Relaxed structures: NbSi2 on InAlP2(001)

The contact is strained to fit the semiconductor's face, in one or more orientations, and the learned potential PET-MAD chose the terminations. DFT then relaxed each cell, with the semiconductor's middle held.

A periodic cell with two interfaces (Al24In24Nb34P56Si54), relaxed in r2SCAN:
192
Lattice="8.0236 0 0 0 12.0354 0 3.8822 -1.9953 38.1768" pbc="T T T"
P 2.006 0 0
P 6.018 0 0
P 2.006 4.012 0
P 6.018 4.012 0
P 2.006 8.024 0
P 6.018 8.024 0
In 2.006 2.006 1.552
In 6.018 2.006 1.552
In 2.006 6.018 1.552
In 6.018 6.018 1.552
In 2.006 10.029 1.552
In 6.018 10.029 1.552
P 4.012 2.006 3.104
P 8.024 2.006 3.104
P 4.012 6.018 3.104
P 8.024 6.018 3.104
P 4.012 10.03 3.104
P 8.024 10.03 3.104
Al 4.012 0 4.398
Al 8.024 0 4.398
Al 4.012 4.012 4.398
Al 8.024 4.012 4.398
Al 4.012 8.024 4.398
Al 8.024 8.024 4.398
P 2.002 -0.03 5.702
P 6.021 0.023 5.702
P 2 3.996 5.688
P 6.018 3.963 5.706
P 6.023 8.034 5.689
P 2.005 8.065 5.706
In 1.948 1.978 7.228
In 2.026 6.027 7.188
In 5.992 6 7.188
In 6.07 10.05 7.229
In 6.042 1.984 7.326
In 1.976 10.044 7.326
P 8.02 6.011 8.675
P 3.941 2.019 8.778
P 4.008 6.009 8.772
P 4.076 10 8.778
P 8.06 1.914 8.911
P 7.981 10.11 8.912
Al 4.006 -0.009 10.003
Al 8.017 4.047 9.995
Al 8.021 7.975 9.995
Al 4.01 4.027 10.085
Al 4.004 7.99 10.084
Al 8.021 -0.004 10.465
P 6.054 3.96 11.277
P 1.961 8.05 11.278
P 1.967 4.273 11.421
P 6.046 7.738 11.419
P 2.299 -0.39 11.584
P 5.714 0.366 11.584
P 1.306 2.223 12.43
P 6.707 9.787 12.432
Nb 3.724 1.521 13.005
Nb 6.872 2.255 13.043
Nb 9.162 9.754 13.042
Nb 4.285 10.487 13.005
Nb 6.438 5.69 13.069
Nb 1.571 6.318 13.068
Si 8.017 -0.013 13.844
Si 2.674 4.05 13.873
Si 5.333 7.958 13.87
Si 5.081 3.635 14.345
Si 2.928 8.374 14.344
Si 2.413 -0.378 14.447
Si 5.595 0.352 14.449
Si 8.217 4.385 14.392
Si 7.814 7.621 14.388
Nb 9.34 2.017 15.04
Nb 6.694 9.992 15.041
Nb 4.004 6.005 15.054
Si 3.825 1.703 15.718
Si 6.849 2.271 15.725
Si 9.184 9.74 15.722
Si 4.186 10.305 15.715
Si 6.515 5.715 15.753
Si 9.516 6.287 15.751
Si 8.017 -0.011 16.371
Si 2.664 3.982 16.401
Si 5.344 8.022 16.399
Nb 5.13 3.666 17.141
Nb 7.806 7.698 17.147
Nb 2.878 8.33 17.13
Nb 2.453 -0.331 17.152
Nb 5.558 0.311 17.152
Nb 8.224 4.306 17.156
Si 9.354 1.993 17.874
Si 4.005 6.001 17.852
Si 6.678 10.019 17.862
Si 9.6 6.359 18.546
Si 9.111 9.658 18.538
Si 4.25 10.377 18.549
Si 3.762 1.638 18.556
Si 6.92 2.346 18.57
Si 6.428 5.636 18.562
Nb 8.02 -0.015 19.193
Nb 2.664 3.998 19.191
Nb 5.345 8.008 19.177
Si 2.493 -0.288 19.868
Si 5.52 0.262 19.882
Si 5.166 3.717 19.87
Si 8.183 4.279 19.877
Si 7.848 7.725 19.854
Si 2.845 8.274 19.853
Si 9.352 1.988 20.518
Si 4.008 6.003 20.481
Si 6.676 10.019 20.479
Nb 3.807 1.657 21.318
Nb 6.886 2.327 21.321
Nb 6.457 5.678 21.3
Nb 9.563 6.311 21.271
Nb 9.15 9.694 21.259
Nb 4.209 10.335 21.265
Si 8.03 -0.013 21.965
Si 2.645 3.994 22
Si 5.347 8.008 21.976
Si 2.38 -0.39 22.707
Si 5.659 0.337 22.74
Si 5.07 3.682 22.691
Si 7.766 7.637 22.693
Si 2.936 8.34 22.667
Si 8.236 4.382 22.76
Nb 6.674 9.978 23.227
Nb 9.347 2.01 23.321
Nb 4.001 6.011 23.373
Si 9.496 6.272 23.946
Si 9.197 9.682 23.882
Si 3.876 1.691 23.958
Si 6.799 2.332 24.03
Si 4.238 10.292 24.007
Si 6.515 5.813 24.099
Si 2.592 4.114 24.548
Si 5.429 8.087 24.546
Nb 10.353 -0.528 25.385
Nb 5.087 3.798 25.383
Nb 7.936 7.69 25.368
Nb 2.867 8.377 25.402
Si 7.689 -1.248 25.473
Nb 5.551 0.318 25.466
P 8.238 1.143 25.521
Nb 8.198 4.452 25.48
Nb 10.554 2.125 26.118
P 3.861 6.127 26.095
P 4.254 10.357 26.464
P 9.662 6.218 26.751
P 9.174 9.739 26.859
P 4.776 2.046 27.188
In 5.972 7.799 27.731
In 6.029 4.138 28.192
In 10.041 0.291 28.334
In 9.829 3.762 28.337
In 5.929 0.009 28.393
In 9.843 7.912 28.748
P 4.11 8.021 29.746
P 3.928 4.107 29.807
P 7.983 0.017 29.866
P 7.882 4.035 29.945
P 7.665 8.011 29.927
P 3.934 -0.035 29.976
Al 3.925 2.076 31.144
Al 3.909 6.049 31.147
Al 7.896 2.011 31.205
Al 7.864 6.043 31.24
Al 3.946 9.979 31.177
Al 7.911 10.022 31.182
P 5.896 2.02 32.492
P 9.931 2.023 32.469
P 5.865 6.023 32.518
P 9.917 6.043 32.469
P 5.922 10.041 32.504
P 9.936 10.02 32.463
In 5.888 0.011 34.037
In 9.9 0.011 34.037
In 5.888 4.022 34.037
In 9.9 4.022 34.037
In 5.888 8.034 34.037
In 9.9 8.034 34.037
P 3.882 0.011 35.589
P 7.894 0.011 35.589
P 3.882 4.022 35.589
P 7.894 4.022 35.589
P 3.882 8.034 35.589
P 7.894 8.034 35.589
Al 3.882 2.017 36.883
Al 7.894 2.017 36.883
Al 3.882 6.028 36.883
Al 7.894 6.028 36.883
Al 3.882 10.04 36.883
Al 7.894 10.04 36.883

A periodic cell with two interfaces (Al24In24Nb34P54Si56), relaxed in r2SCAN:
192
Lattice="8.0236 0 0 0 12.0354 0 0.7786 0.4823 38.1698" pbc="T T T"
P 2.006 0 0
P 6.018 0 0
P 2.006 4.012 0
P 6.018 4.012 0
P 2.006 8.024 0
P 6.018 8.024 0
In 2.006 2.006 1.552
In 6.018 2.006 1.552
In 2.006 6.018 1.552
In 6.018 6.018 1.552
In 2.006 10.03 1.552
In 6.018 10.03 1.552
P 4.012 2.006 3.104
P 8.024 2.006 3.104
P 4.012 6.018 3.104
P 8.024 6.018 3.104
P 4.012 10.03 3.104
P 8.024 10.03 3.104
Al 4.012 4.012 4.398
Al 8.024 4.012 4.398
Al 4.012 8.024 4.398
Al 8.024 8.024 4.398
Al 4.012 12.035 4.398
Al 8.024 12.035 4.398
P 2.002 3.986 5.709
P 6.021 4.029 5.709
P 2.002 7.984 5.682
P 6.022 7.986 5.705
P 2.001 12.065 5.705
P 6.022 12.067 5.683
In 1.986 10.011 7.175
In 6.036 10.038 7.175
In 2.005 2.012 7.312
In 6.009 2.026 7.252
In 2.012 5.987 7.251
In 6.017 6.002 7.312
P 4.011 10.021 8.649
P 8.023 10.02 8.737
P 4.04 2.028 8.856
P 7.984 1.985 8.863
P 3.981 5.977 8.855
P 8.061 6.019 8.861
Al 4.055 8.075 10.01
Al 3.971 11.965 10.011
Al 8.021 4.002 10.124
Al 8.024 8.081 10.115
Al 8.023 11.956 10.116
Al 4.011 4.003 10.224
P 2.087 8.496 11.263
P 5.938 11.535 11.264
P 6.008 7.971 11.366
P 2.017 12.06 11.366
P 1.897 3.689 11.598
P 6.12 4.307 11.597
Si 5.749 0.728 13.082
Si 2.265 7.265 13.081
Nb 2.778 1.652 13.172
Nb 7.838 2.464 13.161
Si 5.116 2.971 13.165
Si 2.901 5.024 13.165
Nb 8.201 5.529 13.16
Nb 5.238 6.344 13.171
Nb 5.554 9.678 13.157
Nb 2.46 10.349 13.156
Si 8.021 10.013 13.991
Si 1.115 0.249 14.509
Si 6.9 7.745 14.509
Si 3.89 8.279 14.546
Si 4.124 11.75 14.546
Si 1.464 3.714 14.667
Si 6.552 4.279 14.665
Nb 4.009 3.998 15.276
Nb 1.324 8.058 15.322
Nb 6.691 11.967 15.323
Si 2.939 1.617 15.823
Si 5.074 6.378 15.823
Si 7.737 2.313 15.856
Si 8.302 5.677 15.856
Si 5.605 9.636 15.86
Si 2.408 10.389 15.861
Si 5.346 1.997 16.557
Si 2.669 5.998 16.552
Si 8.021 10.014 16.567
Nb 1.139 0.324 17.275
Nb 1.533 3.669 17.285
Nb 6.477 4.323 17.287
Nb 6.875 7.67 17.28
Nb 3.777 8.336 17.27
Nb 4.242 11.691 17.266
Si 4.005 3.997 18.049
Si 1.328 8.01 18.077
Si 6.691 12.017 18.073
Si 2.85 1.718 18.682
Si 7.839 2.263 18.695
Si 8.2 5.729 18.685
Si 5.165 6.275 18.693
Si 5.518 9.719 18.707
Si 2.499 10.297 18.693
Nb 5.34 1.985 19.366
Nb 2.671 6.005 19.378
Nb 8.024 10.019 19.379
Si 1.089 0.347 20.003
Si 1.579 3.638 20.009
Si 6.435 4.344 20.006
Si 6.921 7.651 20.005
Si 3.765 8.366 20.011
Si 4.255 11.654 20.001
Si 4.012 3.993 20.693
Si 1.329 8.023 20.694
Si 6.683 12.015 20.703
Nb 2.89 1.67 21.407
Nb 7.802 2.306 21.421
Nb 8.237 5.683 21.403
Nb 5.134 6.318 21.433
Nb 5.555 9.693 21.444
Nb 2.457 10.331 21.421
Si 5.341 1.997 22.168
Si 2.674 6.008 22.173
Si 8.02 10.02 22.166
Si 1.519 3.702 22.83
Si 6.5 4.281 22.821
Si 6.856 7.708 22.834
Si 4.197 11.739 22.814
Si 1.143 12.319 22.797
Si 3.843 8.283 22.873
Nb 4.001 4.005 23.501
Nb 1.345 8.009 23.483
Nb 6.678 12.02 23.583
Si 2.886 1.592 24.112
Si 8.326 5.586 24.1
Si 7.782 2.405 24.181
Si 5.108 6.349 24.249
Si 5.593 9.609 24.209
Si 2.431 10.424 24.168
Si 5.302 1.99 24.745
Si 8.042 10.024 24.733
Si 2.695 6.047 24.76
Nb 1.053 0.344 25.466
Nb 6.387 4.282 25.509
Nb 7.037 7.571 25.534
Nb 4.267 11.715 25.5
Nb 1.639 3.739 25.569
Nb 3.701 8.393 25.659
P 1.203 8.564 26.045
P 4.041 3.86 26.18
P 6.647 12.23 26.417
P 8.209 5.54 26.581
P 2.758 0.71 27.184
P 5.75 8.598 27.261
Nb 4.956 1.888 27.387
In 7.732 2.566 27.469
In 2.899 6.715 27.962
In 3.044 10.228 28.055
In 6.795 10.567 28.465
In 2.588 3.005 28.617
In 6.781 6.581 28.558
P 0.951 10.461 29.728
P 4.925 2.516 29.838
P 0.947 6.529 29.823
P 4.669 6.404 29.895
P 8.574 2.498 29.961
P 4.756 10.553 29.98
Al 0.787 0.421 31.121
Al 0.841 8.519 31.143
Al 4.739 0.523 31.198
Al 0.748 4.543 31.18
Al 4.797 4.458 31.209
Al 4.819 8.49 31.177
P 2.746 0.494 32.487
P 6.794 0.473 32.453
P 2.768 4.478 32.477
P 6.79 4.514 32.5
P 2.816 8.507 32.485
P 6.845 8.495 32.453
In 2.784 2.488 34.03
In 6.796 2.488 34.03
In 2.784 6.5 34.03
In 6.796 6.5 34.03
In 2.784 10.512 34.03
In 6.796 10.512 34.03
P 0.779 2.488 35.582
P 4.79 2.488 35.582
P 0.779 6.5 35.582
P 4.79 6.5 35.582
P 0.779 10.512 35.582
P 4.79 10.512 35.582
Al 0.779 0.482 36.876
Al 4.79 0.482 36.876
Al 0.779 4.494 36.876
Al 4.79 4.494 36.876
Al 0.779 8.506 36.876
Al 4.79 8.506 36.876

A periodic cell with two interfaces (Al24In24Nb41P52Si81), relaxed in r2SCAN:
222
Lattice="-8.0236 0 0 -4.0118 -12.0354 0 -0.2013 3.1631 41.7591" pbc="T T T"
P -10.029 -8.024 0
P -6.018 -8.024 0
P -6.018 -4.012 0
P -2.006 -4.012 0
P -6.018 0 0
P -2.006 0 0
In -10.029 -10.03 1.552
In -6.018 -10.03 1.552
In -10.029 -6.018 1.552
In -6.018 -6.018 1.552
In -6.018 -2.006 1.552
In -2.006 -2.006 1.552
P -8.024 -10.029 3.104
P -4.012 -10.029 3.104
P -8.024 -6.018 3.104
P -4.012 -6.018 3.104
P -8.024 -2.006 3.104
P -4.012 -2.006 3.104
Al -8.024 -8.024 4.398
Al -4.012 -8.024 4.398
Al -8.024 -4.012 4.398
Al -4.012 -4.012 4.398
Al -8.024 0 4.398
Al -4.012 0 4.398
P -6.018 -8.074 5.664
P -10.031 -8.024 5.705
P -6.028 -3.974 5.684
P -1.99 -3.982 5.724
P -1.995 -0.059 5.713
P -6.029 0.04 5.713
In -6.057 -6.037 7.128
In -5.979 -10.08 7.23
In -10.001 -6.007 7.241
In -10.087 -9.999 7.313
In -6.017 -1.965 7.251
In -1.976 -2.018 7.364
P -7.99 -10.107 8.74
P -4.081 -5.827 8.667
P -4.067 -9.973 8.834
P -7.965 -6.193 8.782
P -4.055 -1.974 8.843
P -7.941 -2.168 8.909
Al -4.082 -7.841 9.801
Al -7.872 -8.199 10.087
Al -7.98 -4.226 10.06
Al -4.187 -3.955 10.122
Al -3.943 0.014 10.105
P -10.075 -8.307 11.06
P -2.072 -4.139 11.128
Al -7.896 -1.114 11.06
P -1.861 0.185 11.272
Nb -4.06 -10.111 11.528
P -5.851 -7.999 11.456
P -5.913 0.243 11.559
P -6.133 -3.99 11.694
Si -10.218 -6.229 11.89
Nb -6.241 -1.76 13.445
Si -4.883 -8.807 13.581
Nb -6.208 -6.418 13.612
Si -8.889 -1.703 13.552
Si -4.804 0.635 13.61
Nb -10.259 -8.846 13.655
Si -7.656 -8.794 13.703
Si -8.787 -6.446 13.681
Si -3.612 -6.442 13.692
Si -4.802 -4.114 13.724
Nb -2.195 -4.04 13.719
Si -3.573 -1.624 13.673
Si -7.59 0.706 13.714
Nb -2.215 0.754 13.691
Si -7.627 -4.088 13.751
Si -3.562 -8.806 15.842
Si -4.868 -1.711 15.816
Si -7.552 -1.594 15.783
Nb -6.209 0.775 15.847
Si -8.883 -8.931 15.865
Nb -6.216 -8.85 15.865
Nb -10.229 -6.46 15.893
Si -4.879 -6.512 15.871
Si -7.55 -6.4 15.882
Si -8.885 -4.115 15.91
Nb -6.205 -4.067 15.901
Si -3.541 -3.967 15.907
Nb -2.202 -1.621 15.884
Si -0.862 0.715 15.857
Si -3.567 0.847 15.879
Si -9.503 -10.07 18.069
Si -6.95 -10.067 18.066
Nb -4.21 -10.066 18.059
Si -10.961 -7.671 18.071
Nb -8.225 -7.668 18.075
Si -5.495 -7.664 18.077
Si -9.498 -5.257 18.084
Si -6.944 -5.258 18.088
Nb -4.212 -5.249 18.083
Nb -8.215 -2.84 18.07
Si -5.487 -2.833 18.077
Si -2.934 -2.841 18.077
Si -6.943 -0.446 18.051
Nb -4.213 -0.443 18.064
Si -1.472 -0.435 18.076
Nb -10.231 -8.866 20.278
Si -7.579 -8.93 20.274
Si -4.858 -8.811 20.272
Nb -6.218 -6.463 20.278
Si -3.568 -6.518 20.274
Si -8.87 -6.4 20.274
Si -7.575 -4.111 20.27
Si -4.862 -3.985 20.271
Nb -2.204 -4.047 20.276
Si -3.564 -1.699 20.269
Si -8.866 -1.583 20.268
Nb -6.217 -1.637 20.273
Si -7.573 0.709 20.26
Si -4.857 0.82 20.266
Nb -2.205 0.762 20.273
Si -8.874 -8.925 22.496
Nb -6.217 -8.863 22.495
Si -11.585 -8.802 22.497
Nb -10.231 -6.458 22.49
Si -4.862 -6.519 22.495
Si -7.579 -6.405 22.497
Si -8.868 -4.11 22.489
Nb -6.216 -4.053 22.487
Si -3.562 -3.992 22.491
Si -4.86 -1.7 22.49
Si -7.574 -1.585 22.488
Nb -2.206 -1.64 22.485
Si -0.843 0.71 22.492
Nb -6.215 0.764 22.485
Si -3.561 0.827 22.493
Si -9.5 -10.066 24.688
Si -6.945 -10.059 24.704
Nb -4.211 -10.06 24.7
Si -10.958 -7.663 24.69
Nb -8.222 -7.669 24.7
Si -5.488 -7.668 24.706
Si -9.489 -5.256 24.671
Si -6.941 -5.265 24.686
Nb -4.207 -5.259 24.696
Si -5.484 -2.858 24.68
Nb -8.221 -2.848 24.692
Si -2.935 -2.84 24.678
Si -6.955 -0.438 24.667
Nb -4.212 -0.435 24.695
Si -1.477 -0.429 24.682
Nb -2.21 -4.07 26.848
Nb -6.211 -1.623 26.845
Nb -10.229 -8.867 26.873
Si -7.576 -8.931 26.931
Si -4.857 -8.798 26.931
Si -3.537 -6.52 26.903
Si -8.881 -6.393 26.904
Nb -6.211 -6.449 26.9
Si -7.575 -4.146 26.889
Si -4.882 -4.017 26.882
Si -3.539 -1.68 26.881
Si -8.871 -1.551 26.888
Si -7.565 0.698 26.901
Si -4.884 0.826 26.901
Nb -2.211 0.752 26.895
Si -3.547 -3.855 29.011
Si -8.902 -3.84 29.015
Si -7.544 -1.855 29.012
Si -4.875 -1.84 29.01
Si -7.608 -6.737 29.078
Si -4.817 -6.709 29.06
Nb -10.224 -6.493 29.1
Nb -6.225 -4.055 29.08
Nb -2.197 -1.637 29.082
Nb -6.221 0.798 29.095
Si -3.604 1.013 29.059
Si -0.813 1.042 29.076
Si -11.54 -8.865 29.175
Si -8.917 -8.863 29.175
Nb -6.217 -8.866 29.192
P -8.22 -5.227 30.612
P -4.2 -5.23 30.629
P -8.221 -0.467 30.611
P -4.227 -0.464 30.627
In -6.205 -7.364 31.816
In -6.214 -2.968 31.789
In -2.212 -2.727 31.79
In -2.219 1.667 31.817
In -10.23 -7.096 31.924
In -6.217 1.399 31.924
P -8.225 -2.851 33.412
P -4.213 -2.851 33.419
P -8.176 -6.93 33.475
P -4.251 -6.94 33.486
P -8.272 1.225 33.474
P -4.173 1.235 33.486
Al -8.218 -4.866 34.723
Al -4.214 -4.87 34.727
Al -8.231 -0.838 34.724
Al -4.211 -0.835 34.729
Al -8.222 -8.864 34.838
Al -4.215 -8.877 34.838
P -10.227 -4.869 36.039
P -6.217 -4.859 36.047
P -6.222 -0.839 36.039
P -2.208 -0.849 36.047
P -10.23 -8.872 36.103
P -6.218 -8.872 36.114
In -10.231 -6.866 37.619
In -6.219 -6.866 37.619
In -6.219 -2.855 37.619
In -2.207 -2.855 37.619
In -6.219 1.157 37.619
In -2.207 1.157 37.619
P -8.225 -6.866 39.171
P -4.213 -6.866 39.171
P -8.225 -2.855 39.171
P -4.213 -2.855 39.171
P -8.225 1.157 39.171
P -4.213 1.157 39.171
Al -8.225 -8.872 40.465
Al -4.213 -8.872 40.465
Al -8.225 -4.86 40.465
Al -4.213 -4.86 40.465
Al -8.225 -0.849 40.465
Al -4.213 -0.849 40.465
